Relaxed structures: Cm InGa3N4(010) [wurtzite (11-20)] on Fddd Ag2SO4(001)

1 cell of InGa3N4(010) on 2 of Ag2SO4(001), with [001] along [100]; the film is strained by +1.7% and −4.8% in the plane and +1.1% along its normal. The learned potential PET-MAD placed the film on the substrate, for up to three pairs of terminations. DFT then relaxed up to 6 Å on each side of the interface, with the rest of the substrate held and the rest of the film rigid, and the same atoms of each slab alone.

The strained slab of Cm InGa3N4(010) [wurtzite (11-20)] alone (42 Ga, 14 In and 56 N atoms), relaxed in r2SCAN+rVV10:
112
Lattice="5.7743 0 0 0 10.1552 0 0 0 35.84" pbc="T T F"
N 3.601 6.709 6.993
In 5.438 0.939 7.121
N 3.456 1.576 7.187
N 5.541 9.056 7.255
N 5.411 4.109 7.366
Ga 5.233 5.948 7.44
Ga 3.792 8.478 7.478
Ga 3.714 3.352 7.554
N 0.811 1.616 8.748
In 2.546 6.088 8.711
Ga 2.602 0.944 8.8
Ga 0.688 3.518 8.867
N 2.567 4 8.934
N 0.528 6.638 8.873
Ga 0.679 8.567 8.857
N 2.594 9.139 8.874
N 3.644 6.69 10.442
In 5.497 1.002 10.456
N 3.439 1.519 10.497
Ga 3.542 3.448 10.547
N 5.454 4.051 10.532
Ga 5.434 6.018 10.518
Ga 3.585 8.596 10.535
N 5.5 9.051 10.525
Ga 2.565 0.943 12.145
N 0.79 1.636 12.145
Ga 0.677 3.539 12.145
N 2.602 3.959 12.145
In 2.594 6.065 12.146
N 0.549 6.593 12.145
Ga 0.646 8.524 12.145
N 2.566 9.14 12.145
In 5.481 0.987 13.795
N 3.437 1.515 13.795
Ga 3.533 3.446 13.795
N 5.453 4.062 13.795
Ga 5.452 6.02 13.795
N 3.677 6.713 13.795
Ga 3.564 8.616 13.795
N 5.489 9.036 13.795
Ga 2.565 0.943 15.445
N 0.79 1.636 15.445
Ga 0.677 3.539 15.444
N 2.602 3.959 15.445
In 2.594 6.065 15.445
N 0.549 6.593 15.445
Ga 0.646 8.524 15.444
N 2.566 9.14 15.445
In 5.481 0.987 17.095
N 3.437 1.515 17.095
Ga 3.533 3.446 17.094
N 5.453 4.062 17.095
Ga 5.452 6.02 17.095
N 3.677 6.713 17.095
Ga 3.564 8.616 17.094
N 5.489 9.036 17.095
Ga 2.565 0.943 18.744
N 0.79 1.636 18.745
Ga 0.677 3.539 18.744
N 2.602 3.959 18.744
In 2.594 6.065 18.745
N 0.549 6.593 18.744
Ga 0.646 8.524 18.744
N 2.566 9.14 18.744
In 5.481 0.987 20.395
N 3.437 1.515 20.394
Ga 3.533 3.446 20.394
N 5.453 4.062 20.394
Ga 5.452 6.02 20.394
N 3.677 6.713 20.394
Ga 3.564 8.616 20.394
N 5.489 9.036 20.394
Ga 2.565 0.943 22.044
N 0.79 1.636 22.044
Ga 0.677 3.539 22.044
N 2.602 3.959 22.044
In 2.594 6.065 22.044
N 0.549 6.593 22.044
Ga 0.646 8.524 22.044
N 2.566 9.14 22.044
In 5.481 0.987 23.694
N 3.437 1.515 23.694
Ga 3.533 3.446 23.693
N 5.453 4.062 23.694
Ga 5.452 6.02 23.694
N 3.677 6.713 23.694
Ga 3.564 8.616 23.693
N 5.489 9.036 23.694
Ga 2.547 0.94 25.317
Ga 0.696 3.522 25.302
N 2.613 3.971 25.32
N 0.552 6.595 25.347
Ga 0.659 8.527 25.289
N 2.569 9.13 25.312
N 0.756 1.615 25.396
In 2.61 6.078 25.375
N 5.461 9.076 26.907
N 3.414 1.558 26.965
Ga 3.565 3.488 26.986
N 5.485 4.064 26.974
Ga 5.49 6.026 27.043
Ga 3.577 8.602 26.971
In 5.434 1.01 27.123
N 3.697 6.697 27.081
Ga 0.835 8.438 28.286
Ga 2.341 0.873 28.39
Ga 0.905 3.404 28.362
N 2.531 9.193 28.48
N 2.656 3.98 28.595
In 2.533 6.014 28.692
N 0.552 6.666 28.669
N 0.71 1.633 28.841
